Relaxed surfaces of In2O3 (Pbcn)

Miller indices refer to the conventional cell with roughly a = 8.0 Å, b = 5.5 Å, c = 5.6 Å. A slab's termination, or an adsorbate's site, needn't be the most stable one. Unless it was free, the lattice is the bulk crystal's, which may come from another functional.

A (211) slab (32 In and 48 O atoms), relaxed in r2SCAN:
80
Lattice="7.8682 0 0 -0.1345 11.2017 0 0 0 25.4527" pbc="T T F"
O 2.099 1.674 7.194
O 4.02 7.036 7.449
O 1.152 5.137 7.698
O 6.774 3.474 7.752
O 0.58 10.341 7.883
O 4.988 0.833 8.009
In 1.003 3.043 8.216
In 2.816 0.184 8.308
In 6.897 0.156 8.459
In 4.954 2.908 8.528
In 3.019 5.636 8.528
In 7.102 5.443 8.566
In 4.897 8.296 8.739
In 1.017 8.553 8.784
O 7 7.57 8.857
O 3.041 9.417 9.012
O 2.988 3.535 9.153
O 5.142 5.119 9.386
O 0.128 1.481 9.673
O 1.981 6.965 9.919
O 5.827 10.027 9.881
O 0.189 4.355 10.225
O 2.92 0.711 10.447
O 5.178 2.321 10.552
O 4.729 7.694 10.802
O 0.796 9.388 10.826
In 3.148 2.823 11.227
In 2.836 8.585 11.247
In 1.012 0.284 11.335
In 4.908 0.26 11.259
In 7.125 2.79 11.288
In 6.709 8.564 11.257
In 5.095 5.68 11.431
In 1.146 5.729 11.495
O 3.154 4.876 11.866
O 7.085 6.577 11.872
O 6.833 0.678 12.096
O 1.261 2.369 12.157
O 3.947 9.91 12.479
O 6.04 4.104 12.65
O 1.962 7.401 12.803
O 4.056 1.595 12.973
O 6.742 9.136 13.296
O 1.169 10.827 13.357
O 0.918 4.928 13.581
O 4.849 6.629 13.587
In 2.907 5.824 14.022
In 6.856 5.775 13.958
In 7.125 0.019 14.118
In 3.229 0.043 14.194
In 1.294 2.941 14.196
In 5.167 2.92 14.205
In 0.878 8.714 14.165
In 4.855 8.682 14.225
O 7.207 2.117 14.627
O 3.274 3.811 14.651
O 2.825 9.184 14.901
O 5.083 10.794 15.006
O -0.055 7.149 15.228
O 6.022 4.539 15.534
O 2.176 1.478 15.572
O 0.007 10.024 15.78
O 2.861 6.386 16.067
O 5.015 7.97 16.3
O 4.962 2.088 16.441
O 1.003 3.935 16.595
In 6.986 2.952 16.668
In 3.106 3.208 16.714
In 4.983 5.868 16.924
In 0.901 6.062 16.886
In 3.049 8.597 16.925
In 1.241 0.147 16.994
In 5.321 0.119 17.145
In 6.999 8.462 17.237
O 3.015 10.672 17.444
O 7.422 1.163 17.569
O 1.229 8.031 17.701
O 6.851 6.367 17.755
O 3.983 4.468 18.004
O 5.904 9.831 18.258

A (001) slab (32 In and 48 O atoms), relaxed in r2SCAN:
80
Lattice="7.9742 0 0 0 11.0319 0 0 0 25.562" pbc="T T F"
O 3.317 8.327 7.048
O 0.956 5.702 7.311
O 6.905 8.816 7.841
O 4.963 0.304 7.913
O 5.363 6.168 8.029
In 4.802 9.193 8.139
O 6.793 3.176 8.174
In 2.837 6.722 8.179
In 7.332 6.751 8.267
In 0.825 4.032 8.507
In 0.719 9.562 8.612
In 3.222 1.18 8.693
In 5.172 4.335 8.876
In 6.398 1.335 9.058
O 1.44 2.135 9.072
O 2.977 4.767 9.082
O 2.537 10.351 9.117
O 1.154 7.645 9.212
O 4.413 2.462 9.792
O 4.005 8.113 9.85
O 7.788 10.974 9.853
O 7.883 5.285 9.972
O 6.792 7.8 10.891
O 5.164 10.653 10.852
O 6.804 2.219 11.023
O 5.178 4.944 10.953
In 3.163 9.702 11.112
In 0.902 1.442 11.175
In 3.088 4.245 11.203
In 0.801 6.981 11.205
In 4.935 7.014 11.39
In 6.951 9.773 11.541
In 7.072 4.233 11.666
In 4.89 1.499 11.763
O 2.77 6.26 11.8
O 1.218 9.023 11.84
O 2.78 0.707 11.873
O 1.235 3.462 11.878
O 7.939 0.294 12.731
O 3.916 3.089 12.812
O 0.036 5.81 12.831
O 4.058 8.605 12.75
O 6.756 3.507 13.722
O 5.194 6.223 13.689
O 6.739 8.978 13.684
O 5.204 0.744 13.762
In 3.084 7.015 13.799
In 0.902 9.748 13.896
In 1.023 4.257 14.021
In 3.039 1.498 14.172
In 7.173 1.465 14.357
In 4.811 4.186 14.45
In 7.072 6.958 14.387
In 4.886 9.761 14.359
O 1.17 7.735 14.539
O 2.796 10.46 14.609
O 1.182 2.284 14.671
O 2.81 5.137 14.71
O 0.091 10.801 15.59
O 3.969 2.597 15.712
O 0.186 5.458 15.709
O 3.561 7.978 15.77
O 6.82 2.129 16.35
O 5.437 4.835 16.445
In 1.576 6.851 16.504
O 6.534 7.651 16.49
O 4.997 10.283 16.48
In 2.802 9.851 16.686
In 4.752 6.696 16.869
In 7.255 4.046 16.95
In 7.149 9.548 17.055
In 0.643 1.235 17.295
In 5.137 1.206 17.383
In 3.172 3.677 17.423
O 1.181 8.692 17.388
O 2.611 0.652 17.533
O 3.011 5.82 17.649
O 1.07 3.3 17.721
O 7.019 0.186 18.251
O 4.657 2.812 18.514

A (111) slab (24 In and 36 O atoms), relaxed in r2SCAN:
60
Lattice="7.8682 0 0 3.8669 8.8916 0 0 0 25.3702" pbc="T T F"
O 4.065 8.523 7.302
In 0.949 1.347 8.027
O 9.044 6.772 8.084
O 3.211 0.562 8.228
In 5.076 1.394 8.217
O 6.888 2.318 8.175
O 1.883 3.167 8.575
O 6.734 5.32 8.586
In 7.099 7.406 8.785
In 10.901 7.515 8.755
In 8.782 4.947 9.195
In 4.985 5.028 9.608
O 4.712 2.897 9.727
O 5.113 7.287 9.723
O 5.999 0.227 9.753
O 2.933 5.602 9.94
O 0.873 1.252 10.225
In 6.875 2.279 10.406
In 2.74 2.367 10.389
O 8.006 6.874 10.721
O 7.993 3.965 11.069
In 5.095 8.492 11.483
O 3.215 0.632 11.586
In 8.991 8.535 11.577
O 5.157 5.023 11.705
O 5.963 1.687 12.249
O 2.877 3.498 12.175
In 3.131 5.712 12.166
In 7.124 5.718 12.232
O 11.03 7.839 12.159
In 4.88 3.365 13.138
O 6.041 7.395 13.121
O 0.974 1.244 13.211
In 8.873 3.371 13.204
O 9.127 5.585 13.196
O 6.847 4.059 13.665
In 3.013 0.547 13.793
O 8.789 8.45 13.784
In 6.909 0.59 13.888
O 4.011 5.118 14.301
O 3.998 2.208 14.649
In 9.264 6.715 14.981
In 5.129 6.803 14.964
O 11.131 7.831 15.145
O 9.071 3.48 15.43
O 6.891 1.796 15.647
O 7.292 6.185 15.644
O 6.005 8.855 15.617
In 7.019 4.054 15.762
In 3.222 4.135 16.175
In 1.103 1.567 16.615
In 4.905 1.676 16.585
O 5.27 3.762 16.784
O 10.121 5.915 16.795
O 8.794 8.52 17.143
O 5.116 6.765 17.195
In 6.928 7.688 17.154
O 2.96 2.31 17.286
In 11.055 7.735 17.343
O 7.939 0.559 18.068
